Relaxed structures from a DFT study of P substituting for Ir at the metastable form of the coincidence interface of IrAl(110) with O-terminated α-quartz SiO2(0001)

They can include metastable forms and reference structures, such as a clean host or a free molecule. Learned potentials proposed many of the starting structures, and made any amorphous part.

A periodic cell (Al63Ir62O72PSi30), relaxed in r2SCAN with the first 38 atoms held:
228
Lattice="0 8.4671 0 -14.9678 0 0 -0.5957 -0.9874 24.3808" pbc="T T T"
Al -13.239 5.797 0.033
Ir -11.657 3.868 0.146
Al -4.309 5.951 0.081
Ir -5.744 3.912 0.221
Ir -14.895 3.961 0.208
Ir -8.651 4.042 0.193
Ir -2.749 4.044 0.239
Ir -8.664 8.09 0.151
Ir -14.698 8.233 0.214
Ir -11.919 8.235 0.2
Ir -2.847 8.153 0.22
Ir -5.692 8.268 0.215
Si -12.256 1.557 21.5
Si -9.775 5.786 21.554
Si -14.774 5.717 21.72
Si -7.332 1.705 21.752
Si -2.222 1.683 21.795
Si -4.748 5.97 21.777
O -13.635 0.93 21.986
O -1.036 4.882 22.315
O -11.019 5.281 22.415
O -5.954 1.797 22.627
O -8.52 5.962 22.594
O -3.39 6.124 22.657
O -8.517 1.455 22.835
O -11.308 1.643 22.833
O -3.344 1.231 22.923
O -0.981 1.627 22.895
O -5.862 5.511 22.922
O -13.757 5.891 22.994
Al -14.227 0.885 23.607
Al -2.142 5.131 23.638
Al -4.931 0.855 23.801
Al -7.631 5.021 23.814
Al -10.921 5.033 24.148
Al -10.831 0.613 24.221
Al -1.972 0.691 24.34
Al -7.91 0.736 24.374
Al -13.24 3.763 2.089
Al -10.238 3.791 2.132
Al -10.265 8.014 2.076
Al -1.273 8.021 2.146
Ir -14.772 1.712 2.196
Ir -11.743 1.669 2.182
Ir -8.776 1.662 2.153
Ir -5.778 1.689 2.217
Ir -2.788 1.682 2.195
Al -7.261 3.803 2.176
Al -4.271 3.783 2.197
Al -1.303 3.816 2.229
Ir -14.748 5.908 2.183
Ir -11.764 5.901 2.156
Ir -8.78 5.917 2.182
Ir -5.783 5.917 2.197
Ir -2.771 5.939 2.244
Al -13.277 8.042 2.212
Al -7.262 8.011 2.171
Al -4.281 8.045 2.224
Al -13.254 1.69 4.241
Al -10.28 1.677 4.231
Al -13.271 5.914 4.234
Al -10.264 5.917 4.234
Al -7.285 5.921 4.247
Al -7.273 1.683 4.252
Al -4.276 1.692 4.28
Al -1.294 1.694 4.252
Ir -14.748 3.797 4.296
Ir -11.763 3.801 4.267
Ir -8.772 3.781 4.273
Ir -5.773 3.803 4.308
Ir -2.789 3.808 4.325
Al -4.281 5.927 4.263
Al -1.266 5.928 4.282
Ir -14.764 8.043 4.294
Ir -11.763 8.013 4.28
Ir -8.783 8.036 4.282
Ir -5.78 8.03 4.309
Ir -2.774 8.041 4.325
Ir -8.772 5.901 6.34
Ir -14.761 1.675 6.356
Ir -11.769 1.672 6.354
Ir -8.787 1.676 6.356
Ir -5.771 1.684 6.376
Ir -2.778 1.701 6.403
Al -13.26 3.8 6.395
Al -10.274 3.789 6.395
Al -7.27 3.794 6.393
Al -1.27 3.806 6.418
Ir -14.745 5.927 6.377
Ir -11.779 5.903 6.361
Ir -5.767 5.915 6.372
Ir -2.778 5.92 6.393
Al -13.252 8.026 6.42
Al -10.299 8.026 6.409
Al -7.279 8.035 6.411
Al -4.259 8.046 6.432
Al -1.302 8.045 6.438
Al -4.275 3.806 6.461
Ir -14.748 3.816 8.435
Ir -11.758 3.8 8.44
Al -10.247 5.918 8.42
Ir -8.803 8.032 8.432
Ir -14.75 8.081 8.436
Al -13.232 1.706 8.49
Al -10.304 1.665 8.513
Al -7.281 1.673 8.454
Ir -8.739 3.796 8.479
Ir -5.812 3.82 8.505
Ir -2.754 3.837 8.532
Al -7.278 5.944 8.464
Al -4.256 5.95 8.524
Al -1.274 5.96 8.508
Ir -11.801 8.011 8.513
Ir -5.757 8.048 8.457
Ir -2.781 8.069 8.516
Al -4.267 1.703 8.555
Al -1.317 1.708 8.583
Al -13.308 5.912 8.646
Ir -14.708 1.54 10.475
Ir -8.804 1.576 10.489
Ir -5.803 1.65 10.509
Ir -11.615 5.822 10.494
Ir -8.749 5.989 10.474
Ir -5.819 5.975 10.477
Al -7.298 -0.403 10.646
Ir -11.755 1.651 10.563
Al -10.195 3.763 10.634
Ir -2.72 6.075 10.631
Ir -2.877 1.75 10.715
Al -4.33 3.921 10.668
Ir -13.781 7.408 10.83
Ir -7.353 3.759 10.902
Ir -0.94 3.867 10.914
P -0.389 5.965 11.12
Al -13.219 3.612 11.177
Al -10.328 7.902 11.15
Al -4.424 7.91 11.254
Al -1.42 -0.171 11.382
Al -7.19 5.754 12.52
Al -4.578 1.648 12.631
Al -10.084 1.654 12.575
Al -12.535 5.855 12.668
Al -1.168 2.248 12.858
Al -2.245 5.281 12.9
O -10.404 -0.065 13.024
O -13.116 4.182 13.013
O -4.829 -0.089 13.121
O -7.55 4.12 13.113
O -1.196 0.32 13.171
O -2.378 3.712 13.724
O -6.876 6.803 13.828
O -9.59 2.579 13.92
O -14.877 2.492 14.045
O -4.614 2.483 14.121
O -2.112 6.515 14.089
O -12.054 6.619 14.106
Si -5.865 -0.552 14.347
Si -13.816 3.606 14.425
Si -8.498 3.664 14.366
Si -11.107 7.862 14.43
Si -1.406 -0.589 14.545
Si -3.595 3.476 14.822
O -6.711 0.718 14.881
O -9.257 4.981 14.924
O -11.955 0.626 15.024
O -14.52 4.92 15.051
O -4.328 4.873 15.147
O -2.295 0.418 15.444
O -12.669 3.083 15.448
O -15.075 7.449 15.441
O -7.502 3.137 15.528
O -9.938 7.45 15.465
O -4.976 7.378 15.585
Si -6.974 1.732 16.113
O -2.862 2.916 16.137
Si -9.49 6.038 16.121
Si -12.11 1.746 16.18
Si -14.603 6.071 16.181
Si -4.536 6.006 16.29
Si -2.253 1.504 16.633
O -10.667 1.987 16.869
O -13.171 6.292 16.878
O -8.125 6.269 16.946
O -5.607 1.965 16.954
O -8.12 1.158 17.099
O -0.76 1.755 17.144
O -10.65 5.499 17.108
O -3.159 6.265 17.066
O -13.153 1.24 17.313
O -0.675 5.573 17.329
O -5.635 5.527 17.368
O -3.232 0.998 17.806
Si -9.524 1.396 17.858
Si -12.042 5.728 17.89
Si -7.091 5.692 18.036
Si -2.065 5.759 18.126
Si -14.514 1.435 18.156
Si -4.72 1.479 18.212
O -9.948 -0.037 18.467
O -12.479 4.31 18.529
O -7.553 4.244 18.567
O -5.425 0.204 18.874
O -2.567 4.396 18.851
O -14.878 0.092 18.981
O -9.345 2.433 19.086
O -11.878 6.797 19.085
O -14.388 2.661 19.195
O -4.572 2.687 19.275
O -7.039 6.682 19.321
O -1.921 6.88 19.27
Si -10.861 -0.575 19.689
Si -8.488 3.628 19.731
Si -13.336 3.745 19.779
Si -3.569 3.755 19.943
Si -6.259 -0.559 20.004
Si -0.969 -0.533 20.025
O -11.647 0.672 20.305
O -9.446 4.753 20.347
O -14.141 4.964 20.449
O -4.518 4.869 20.633
O -7.274 0.457 20.724
O -1.945 0.598 20.658
O -12.406 3.05 20.889
O -7.542 3.07 20.926
O -9.982 7.231 20.861
O -2.677 3.041 21.096
O -5.21 7.36 21.121
O -15.191 7.195 21.235

A periodic cell (Al63Ir62O72PSi30), relaxed in r2SCAN with the first 38 atoms held:
228
Lattice="0 8.4671 0 -14.9678 0 0 -0.5957 -0.9874 24.3808" pbc="T T T"
Al -13.239 5.797 0.033
Ir -11.657 3.868 0.146
Al -4.309 5.951 0.081
Ir -5.744 3.912 0.221
Ir -14.895 3.961 0.208
Ir -8.651 4.042 0.193
Ir -2.749 4.044 0.239
Ir -8.664 8.09 0.151
Ir -14.698 8.233 0.214
Ir -11.919 8.235 0.2
Ir -2.847 8.153 0.22
Ir -5.692 8.268 0.215
Si -12.256 1.557 21.5
Si -9.775 5.786 21.554
Si -14.774 5.717 21.72
Si -7.332 1.705 21.752
Si -2.222 1.683 21.795
Si -4.748 5.97 21.777
O -13.635 0.93 21.986
O -1.036 4.882 22.315
O -11.019 5.281 22.415
O -5.954 1.797 22.627
O -8.52 5.962 22.594
O -3.39 6.124 22.657
O -8.517 1.455 22.835
O -11.308 1.643 22.833
O -3.344 1.231 22.923
O -0.981 1.627 22.895
O -5.862 5.511 22.922
O -13.757 5.891 22.994
Al -14.227 0.885 23.607
Al -2.142 5.131 23.638
Al -4.931 0.855 23.801
Al -7.631 5.021 23.814
Al -10.921 5.033 24.148
Al -10.831 0.613 24.221
Al -1.972 0.691 24.34
Al -7.91 0.736 24.374
Al -13.24 3.757 2.093
Al -10.246 3.783 2.136
Al -10.273 8.01 2.075
Al -1.271 8.014 2.149
Ir -14.77 1.706 2.208
Ir -11.749 1.669 2.184
Ir -8.782 1.657 2.154
Ir -5.783 1.683 2.215
Ir -2.784 1.674 2.195
Al -7.268 3.795 2.175
Al -4.27 3.775 2.194
Al -1.298 3.808 2.231
Ir -14.748 5.901 2.192
Ir -11.768 5.895 2.158
Ir -8.786 5.912 2.18
Ir -5.785 5.909 2.196
Ir -2.769 5.932 2.241
Al -13.28 8.036 2.215
Al -7.264 8.004 2.167
Al -4.279 8.036 2.225
Al -10.292 1.668 4.238
Al -13.273 5.903 4.243
Al -10.27 5.905 4.231
Al -7.293 5.909 4.242
Al -13.254 1.678 4.261
Al -7.286 1.673 4.252
Al -4.281 1.677 4.265
Al -1.283 1.681 4.264
Ir -14.746 3.786 4.316
Ir -11.773 3.788 4.281
Ir -8.784 3.771 4.276
Ir -5.781 3.792 4.3
Ir -2.789 3.796 4.315
Al -4.28 5.918 4.26
Al -1.269 5.917 4.284
Ir -14.765 8.03 4.315
Ir -11.768 8.008 4.273
Ir -8.785 8.025 4.273
Ir -5.786 8.018 4.304
Ir -2.769 8.027 4.324
Ir -8.778 5.884 6.341
Ir -11.769 1.647 6.371
Ir -14.753 1.663 6.405
Ir -8.798 1.663 6.358
Ir -5.777 1.666 6.363
Ir -2.789 1.68 6.372
Al -13.256 3.778 6.439
Al -10.295 3.767 6.411
Al -7.276 3.776 6.387
Al -4.295 3.79 6.426
Al -1.273 3.787 6.418
Ir -14.756 5.905 6.408
Ir -11.778 5.904 6.35
Ir -5.78 5.901 6.366
Ir -2.777 5.902 6.386
Al -13.276 8.018 6.433
Al -10.281 8.016 6.376
Al -7.294 8.02 6.404
Al -4.263 8.025 6.414
Al -1.286 8.028 6.474
Al -7.274 1.647 8.439
Al -10.254 5.873 8.416
Ir -8.815 8.023 8.432
Ir -5.775 8.028 8.441
Al -4.276 1.674 8.518
Al -1.36 1.658 8.512
Ir -11.752 3.719 8.479
Ir -14.788 3.766 8.497
Ir -8.741 3.751 8.472
Ir -5.823 3.798 8.506
Ir -2.789 3.797 8.471
Al -7.299 5.918 8.471
Al -4.272 5.921 8.485
Ir -11.775 7.975 8.466
Ir -2.813 8.047 8.494
Ir -14.741 8.052 8.546
Al -10.365 1.626 8.636
Al -13.194 1.663 8.595
Al -13.324 5.856 8.58
Al -1.289 5.932 8.557
Ir -8.763 1.574 10.5
Ir -5.763 1.643 10.491
Ir -14.775 1.678 10.533
Ir -11.686 5.7 10.463
Ir -8.787 5.987 10.48
Ir -5.8 5.964 10.472
Al -7.278 -0.421 10.616
Ir -2.826 6.065 10.57
Ir -2.88 1.645 10.665
Al -10.071 3.741 10.671
Al -4.267 3.888 10.657
Ir -14.893 6.109 10.701
Ir -13.029 8.001 10.791
Ir -7.284 3.781 10.867
Ir -1.314 3.868 10.889
Al -13.637 3.929 11.126
Al -10.365 7.917 11.1
Al -4.437 7.888 11.317
Al -1.381 -0.321 11.366
P -13.091 1.305 11.97
Al -7.234 5.788 12.508
Al -4.554 1.657 12.617
Al -12.854 6.06 12.574
Al -9.406 1.436 12.735
Al -1.942 5.293 12.809
Al -1.192 2.299 12.855
O -10.332 -0.063 13.014
O -13.213 4.282 12.968
O -4.823 -0.068 13.144
O -1.169 0.346 13.128
O -7.494 4.171 13.163
O -2.296 3.772 13.755
O -6.932 6.897 13.78
O -14.871 2.524 14.031
O -2.048 6.534 14.017
O -12.13 6.684 13.997
O -9.315 2.447 14.085
O -4.552 2.544 14.068
Si -5.888 -0.513 14.35
Si -13.813 3.652 14.401
Si -11.131 7.862 14.383
Si -1.382 -0.564 14.506
Si -8.363 3.689 14.451
Si -3.546 3.538 14.798
O -6.706 0.789 14.867
O -11.937 0.636 15.011
O -9.253 4.932 14.968
O -14.529 4.939 15.071
O -4.32 4.903 15.153
O -2.288 0.437 15.402
O -12.646 3.105 15.393
O -9.981 7.402 15.423
O -15.059 7.482 15.426
O -7.333 3.247 15.619
O -5.032 7.39 15.594
Si -12.104 1.769 16.149
Si -6.929 1.776 16.141
O -2.872 2.926 16.128
Si -9.507 6.026 16.128
Si -14.607 6.106 16.183
Si -4.551 6.023 16.294
Si -2.244 1.517 16.601
O -10.673 2.009 16.863
O -13.171 6.316 16.878
O -8.142 6.286 16.948
O -5.559 1.918 16.977
O -8.122 1.207 17.073
O -0.748 1.772 17.107
O -10.66 5.496 17.122
O -3.178 6.303 17.072
O -13.154 1.268 17.281
O -0.688 5.621 17.327
O -5.646 5.538 17.372
O -3.184 0.987 17.799
Si -9.527 1.417 17.846
Si -12.053 5.739 17.896
Si -7.103 5.704 18.035
Si -14.515 1.444 18.13
Si -2.081 5.786 18.125
Si -4.668 1.452 18.232
O -9.944 -0.022 18.454
O -12.497 4.321 18.527
O -7.56 4.257 18.572
O -2.57 4.414 18.844
O -5.371 0.18 18.897
O -14.886 0.099 18.954
O -9.346 2.44 19.084
O -11.877 6.81 19.087
O -14.392 2.658 19.185
O -4.538 2.669 19.287
O -7.047 6.698 19.317
O -1.934 6.893 19.281
Si -10.85 -0.567 19.683
Si -8.489 3.632 19.734
Si -13.344 3.742 19.775
Si -3.555 3.761 19.945
Si -6.252 -0.558 20.008
Si -0.963 -0.525 20.017
O -11.637 0.675 20.308
O -9.452 4.75 20.35
O -14.148 4.956 20.452
O -4.515 4.869 20.632
O -7.267 0.469 20.71
O -1.936 0.605 20.657
O -12.409 3.048 20.883
O -7.544 3.073 20.929
O -9.973 7.23 20.851
O -2.663 3.05 21.101
O -5.221 7.359 21.137
O -15.179 7.196 21.22

A periodic cell (Al63Ir62O72PSi30), relaxed in r2SCAN with the first 38 atoms held:
228
Lattice="0 8.4671 0 -14.9678 0 0 -0.5957 -0.9874 24.3808" pbc="T T T"
Al -13.239 5.797 0.033
Ir -11.657 3.868 0.146
Al -4.309 5.951 0.081
Ir -5.744 3.912 0.221
Ir -14.895 3.961 0.208
Ir -8.651 4.042 0.193
Ir -2.749 4.044 0.239
Ir -8.664 8.09 0.151
Ir -14.698 8.233 0.214
Ir -11.919 8.235 0.2
Ir -2.847 8.153 0.22
Ir -5.692 8.268 0.215
Si -12.256 1.557 21.5
Si -9.775 5.786 21.554
Si -14.774 5.717 21.72
Si -7.332 1.705 21.752
Si -2.222 1.683 21.795
Si -4.748 5.97 21.777
O -13.635 0.93 21.986
O -1.036 4.882 22.315
O -11.019 5.281 22.415
O -5.954 1.797 22.627
O -8.52 5.962 22.594
O -3.39 6.124 22.657
O -8.517 1.455 22.835
O -11.308 1.643 22.833
O -3.344 1.231 22.923
O -0.981 1.627 22.895
O -5.862 5.511 22.922
O -13.757 5.891 22.994
Al -14.227 0.885 23.607
Al -2.142 5.131 23.638
Al -4.931 0.855 23.801
Al -7.631 5.021 23.814
Al -10.921 5.033 24.148
Al -10.831 0.613 24.221
Al -1.972 0.691 24.34
Al -7.91 0.736 24.374
Al -13.243 3.767 2.095
Al -10.243 3.796 2.136
Al -10.268 8.019 2.072
Al -1.274 8.021 2.149
Ir -14.772 1.713 2.205
Ir -11.747 1.673 2.186
Ir -8.778 1.667 2.152
Ir -5.775 1.69 2.216
Ir -2.783 1.68 2.198
Al -7.263 3.805 2.176
Al -4.266 3.783 2.198
Al -1.3 3.816 2.233
Ir -14.749 5.909 2.193
Ir -11.768 5.906 2.157
Ir -8.783 5.921 2.181
Ir -5.78 5.916 2.198
Ir -2.766 5.938 2.247
Al -13.283 8.046 2.213
Al -7.257 8.013 2.165
Al -4.275 8.043 2.227
Al -10.285 1.695 4.23
Al -7.271 1.689 4.245
Al -13.278 5.918 4.245
Al -10.27 5.923 4.233
Al -7.285 5.923 4.241
Al -13.26 1.704 4.252
Al -4.269 1.687 4.28
Al -1.29 1.695 4.266
Ir -14.748 3.798 4.316
Ir -11.77 3.818 4.277
Ir -8.777 3.789 4.277
Ir -5.773 3.803 4.305
Ir -2.784 3.803 4.326
Al -4.273 5.926 4.266
Al -1.265 5.926 4.297
Ir -14.767 8.048 4.313
Ir -11.769 8.022 4.277
Ir -8.78 8.047 4.27
Ir -5.778 8.03 4.308
Ir -2.764 8.036 4.333
Ir -11.769 1.714 6.344
Ir -8.774 5.913 6.333
Ir -14.757 1.693 6.409
Ir -8.783 1.697 6.357
Ir -5.771 1.679 6.373
Ir -2.773 1.686 6.402
Al -13.251 3.82 6.449
Al -10.299 3.817 6.418
Al -7.267 3.802 6.385
Al -4.282 3.798 6.442
Al -1.266 3.808 6.438
Ir -14.746 5.918 6.405
Ir -11.789 5.927 6.374
Ir -5.772 5.915 6.368
Ir -2.774 5.909 6.399
Al -13.289 8.041 6.415
Al -7.281 8.039 6.403
Al -4.253 8.037 6.428
Al -10.267 8.051 6.354
Al -1.282 8.037 6.493
Ir -11.765 -0.314 8.368
Al -7.283 1.683 8.449
Al -10.282 5.988 8.393
Ir -8.808 8.041 8.432
Al -10.275 1.719 8.506
Al -4.278 1.684 8.542
Al -13.286 1.751 8.526
Ir -8.75 3.834 8.475
Ir -5.83 3.809 8.506
Ir -2.767 3.799 8.493
Ir -14.75 3.865 8.527
Al -4.275 5.927 8.5
Al -7.291 5.952 8.462
Ir -14.717 8.011 8.529
Ir -5.775 8.04 8.45
Ir -2.811 8.042 8.515
Al -1.3 1.679 8.586
Ir -11.748 3.912 8.581
Al -1.292 5.96 8.578
Al -13.279 5.949 8.7
Ir -14.77 1.426 10.527
Ir -8.772 1.542 10.508
Ir -5.806 1.64 10.514
Ir -11.767 1.66 10.534
Ir -5.844 5.938 10.473
Ir -8.868 5.99 10.491
Al -10.102 3.634 10.633
Ir -2.833 5.953 10.576
Al -7.265 8.033 10.629
Ir -2.898 1.568 10.672
Al -4.293 3.845 10.667
Ir -12.728 7.446 10.712
P -11.204 5.779 10.819
Ir -14.957 6.029 10.823
Ir -1.248 3.689 10.885
Ir -7.321 3.753 10.905
Al -10.228 -0.427 11.175
Al -13.564 3.487 11.191
Al -4.422 7.826 11.301
Al -1.419 -0.404 11.413
Al -7.225 5.753 12.519
Al -4.574 1.601 12.617
Al -10.127 1.683 12.609
Al -13.231 5.963 12.702
Al -1.846 5.26 12.781
Al -1.112 2.19 12.868
O -13.117 4.142 12.921
O -10.376 -0.06 13.041
O -4.826 -0.125 13.129
O -7.569 4.12 13.113
O -1.184 0.301 13.163
O -2.228 3.736 13.726
O -6.906 6.811 13.821
O -12.239 6.679 13.921
O -14.808 2.448 14.05
O -9.589 2.567 13.955
O -2.031 6.473 14.028
O -4.499 2.508 14.05
Si -5.871 -0.57 14.351
Si -13.75 3.576 14.379
Si -8.494 3.655 14.377
Si -11.217 7.829 14.356
Si -1.387 7.845 14.531
Si -3.487 3.51 14.763
O -6.679 0.732 14.867
O -14.432 4.957 14.93
O -9.264 4.963 14.927
O -12.004 0.627 14.977
O -4.284 4.858 15.139
O -2.285 0.365 15.444
O -12.613 3.101 15.427
O -15.037 7.441 15.422
O -10.106 7.359 15.434
O -7.486 3.138 15.531
O -4.984 7.355 15.581
Si -6.957 1.732 16.11
O -2.819 2.896 16.096
Si -9.526 6.015 16.117
Si -14.574 6.051 16.137
Si -12.095 1.734 16.151
Si -4.529 5.979 16.276
Si -2.242 1.481 16.608
O -10.646 1.947 16.83
O -13.147 6.25 16.849
O -8.15 6.298 16.916
O -5.595 1.966 16.95
O -8.106 1.14 17.084
O -0.747 1.715 17.129
O -10.631 5.443 17.146
O -3.164 6.254 17.071
O -0.674 5.521 17.243
O -13.138 1.261 17.298
O -5.656 5.513 17.332
O -3.222 0.997 17.79
Si -9.511 1.385 17.842
Si -12.033 5.71 17.896
Si -7.108 5.711 18.002
Si -14.5 1.437 18.146
Si -2.037 5.749 18.093
Si -4.702 1.489 18.206
O -9.938 -0.041 18.466
O -12.48 4.303 18.541
O -7.576 4.27 18.551
O -5.407 0.229 18.891
O -2.528 4.404 18.856
O -14.829 0.105 19
O -9.343 2.439 19.056
O -11.885 6.808 19.066
O -14.398 2.673 19.177
O -1.851 6.888 19.213
O -4.547 2.709 19.254
O -7.037 6.707 19.281
Si -10.862 -0.574 19.682
Si -8.491 3.631 19.717
Si -13.346 3.743 19.782
Si -3.547 3.767 19.937
Si -6.258 -0.551 19.996
Si -0.944 -0.524 20.019
O -11.643 0.675 20.303
O -9.451 4.744 20.353
O -14.147 4.967 20.446
O -4.5 4.876 20.629
O -7.277 0.452 20.728
O -1.936 0.596 20.655
O -12.418 3.049 20.893
O -7.542 3.061 20.906
O -9.988 7.226 20.853
O -2.67 3.041 21.094
O -5.219 7.353 21.115
O -15.192 7.195 21.238

A periodic cell (Al63Ir62O72PSi30), relaxed in r2SCAN with the first 38 atoms held:
228
Lattice="0 8.4671 0 -14.9678 0 0 -0.5957 -0.9874 24.3808" pbc="T T T"
Al -13.239 5.797 0.033
Ir -11.657 3.868 0.146
Al -4.309 5.951 0.081
Ir -5.744 3.912 0.221
Ir -14.895 3.961 0.208
Ir -8.651 4.042 0.193
Ir -2.749 4.044 0.239
Ir -8.664 8.09 0.151
Ir -14.698 8.233 0.214
Ir -11.919 8.235 0.2
Ir -2.847 8.153 0.22
Ir -5.692 8.268 0.215
Si -12.256 1.557 21.5
Si -9.775 5.786 21.554
Si -14.774 5.717 21.72
Si -7.332 1.705 21.752
Si -2.222 1.683 21.795
Si -4.748 5.97 21.777
O -13.635 0.93 21.986
O -1.036 4.882 22.315
O -11.019 5.281 22.415
O -5.954 1.797 22.627
O -8.52 5.962 22.594
O -3.39 6.124 22.657
O -8.517 1.455 22.835
O -11.308 1.643 22.833
O -3.344 1.231 22.923
O -0.981 1.627 22.895
O -5.862 5.511 22.922
O -13.757 5.891 22.994
Al -14.227 0.885 23.607
Al -2.142 5.131 23.638
Al -4.931 0.855 23.801
Al -7.631 5.021 23.814
Al -10.921 5.033 24.148
Al -10.831 0.613 24.221
Al -1.972 0.691 24.34
Al -7.91 0.736 24.374
Al -13.24 3.766 2.09
Al -10.237 3.795 2.132
Al -10.265 8.017 2.073
Al -1.275 8.021 2.145
Ir -14.772 1.714 2.198
Ir -11.743 1.673 2.183
Ir -8.774 1.665 2.153
Ir -5.778 1.69 2.219
Ir -2.79 1.681 2.195
Al -7.261 3.805 2.178
Al -4.272 3.784 2.198
Al -1.305 3.816 2.228
Ir -14.749 5.909 2.185
Ir -11.764 5.905 2.155
Ir -8.777 5.92 2.182
Ir -5.782 5.917 2.202
Ir -2.773 5.938 2.244
Al -13.279 8.044 2.21
Al -7.258 8.012 2.168
Al -4.281 8.044 2.226
Al -13.256 1.696 4.241
Al -10.277 1.686 4.23
Al -13.27 5.916 4.234
Al -10.26 5.92 4.228
Al -7.27 1.688 4.255
Al -4.278 1.69 4.284
Al -1.296 1.694 4.252
Ir -14.75 3.798 4.3
Ir -11.762 3.807 4.271
Ir -8.773 3.787 4.277
Ir -5.774 3.804 4.314
Ir -2.79 3.806 4.323
Al -7.285 5.922 4.255
Al -4.278 5.927 4.272
Al -1.275 5.927 4.279
Ir -14.768 8.044 4.298
Ir -11.763 8.019 4.275
Ir -8.775 8.042 4.274
Ir -5.78 8.031 4.314
Ir -2.774 8.039 4.327
Ir -8.779 5.909 6.346
Ir -14.763 1.675 6.373
Ir -11.765 1.682 6.353
Ir -8.782 1.691 6.359
Ir -5.773 1.685 6.386
Ir -2.776 1.694 6.397
Al -13.257 3.805 6.392
Al -10.278 3.801 6.407
Al -7.271 3.802 6.403
Al -1.281 3.803 6.417
Ir -14.758 5.922 6.379
Ir -11.771 5.919 6.362
Ir -5.768 5.915 6.382
Ir -2.772 5.916 6.402
Al -13.271 8.034 6.399
Al -10.267 8.039 6.362
Al -7.279 8.041 6.416
Al -4.259 8.043 6.433
Al -4.275 3.804 6.462
Al -1.3 8.041 6.453
Ir -14.759 3.804 8.445
Ir -8.821 8.047 8.422
Al -13.269 1.74 8.463
Al -10.302 1.692 8.507
Al -7.293 1.682 8.485
Ir -11.771 3.819 8.478
Ir -8.752 3.821 8.489
Ir -5.818 3.815 8.514
Ir -2.742 3.813 8.514
Al -13.313 5.878 8.531
Al -10.276 5.937 8.47
Al -4.248 5.94 8.534
Al -7.287 5.955 8.468
Ir -14.727 8.026 8.481
Ir -5.764 8.049 8.46
Ir -11.808 8.05 8.45
Ir -2.789 8.057 8.501
Al -4.256 1.695 8.554
Al -1.306 1.669 8.584
Al -1.258 5.948 8.594
P -13.126 -0.344 10.514
Ir -14.734 1.504 10.518
Ir -8.869 1.603 10.509
Ir -5.772 1.658 10.516
Ir -11.803 6.022 10.506
Ir -8.762 6.005 10.491
Ir -5.83 5.964 10.48
Al -7.298 -0.373 10.629
Ir -11.794 1.654 10.558
Al -10.248 3.896 10.636
Ir -2.729 6.028 10.601
Ir -2.833 1.697 10.695
Al -4.271 3.912 10.676
Ir -14.738 6.259 10.735
Ir -7.332 3.743 10.894
Ir -1.038 3.866 10.909
Al -13.395 3.657 11.175
Al -10.196 7.879 11.274
Al -4.416 7.868 11.277
Al -1.468 -0.33 11.421
Al -7.246 5.754 12.524
Al -4.534 1.629 12.627
Al -10.187 1.69 12.587
Al -12.803 5.844 12.668
Al -1.123 2.262 12.849
Al -1.859 5.254 12.817
O -13.086 4.106 13.034
O -10.425 -0.053 13.061
O -4.807 -0.103 13.121
O -1.136 0.315 13.145
O -7.571 4.107 13.103
O -2.273 3.732 13.719
O -6.867 6.8 13.82
O -9.628 2.584 13.925
O -1.987 6.493 14.029
O -12.219 6.698 14.021
O -14.85 2.45 14.077
O -4.53 2.508 14.083
Si -5.85 -0.562 14.343
Si -13.799 3.572 14.45
Si -8.515 3.65 14.359
Si -11.198 7.855 14.424
Si -1.341 7.871 14.523
Si -3.511 3.511 14.782
O -6.686 0.721 14.864
O -9.263 4.974 14.916
O -11.99 0.649 15.03
O -14.503 4.921 15.022
O -4.283 4.875 15.145
O -2.259 0.393 15.418
O -15.02 7.459 15.446
O -12.669 3.097 15.511
O -7.519 3.12 15.519
O -10.058 7.388 15.466
O -4.963 7.375 15.581
Si -6.967 1.724 16.103
O -2.816 2.911 16.106
Si -9.513 6.013 16.123
Si -12.105 1.746 16.212
Si -14.578 6.065 16.169
Si -4.521 5.998 16.281
Si -2.231 1.491 16.601
O -10.648 1.972 16.87
O -5.605 1.968 16.946
O -13.14 6.26 16.863
O -8.139 6.281 16.924
O -8.109 1.133 17.087
O -0.741 1.725 17.139
O -10.63 5.441 17.14
O -3.157 6.268 17.078
O -5.645 5.526 17.339
O -0.662 5.575 17.31
O -13.129 1.234 17.357
O -3.225 0.994 17.768
Si -9.505 1.385 17.858
Si -12.03 5.703 17.899
Si -7.096 5.706 18.012
Si -2.048 5.761 18.119
Si -14.509 1.428 18.169
Si -4.703 1.486 18.194
O -9.938 -0.043 18.472
O -12.483 4.294 18.541
O -7.557 4.264 18.563
O -5.401 0.221 18.882
O -2.539 4.4 18.855
O -14.861 0.089 19.002
O -9.321 2.429 19.079
O -11.871 6.791 19.079
O -14.406 2.662 19.203
O -4.548 2.699 19.25
O -7.034 6.705 19.29
O -1.902 6.881 19.264
Si -10.86 -0.577 19.688
Si -8.479 3.634 19.728
Si -13.348 3.74 19.785
Si -3.554 3.761 19.937
Si -6.251 -0.549 19.995
Si -0.965 -0.533 20.033
O -11.646 0.671 20.305
O -9.446 4.749 20.351
O -14.144 4.969 20.447
O -4.507 4.871 20.631
O -7.27 0.46 20.72
O -1.947 0.596 20.659
O -12.414 3.05 20.896
O -7.536 3.072 20.925
O -9.984 7.231 20.862
O -2.675 3.041 21.097
O -5.216 7.355 21.118
O -15.196 7.197 21.249
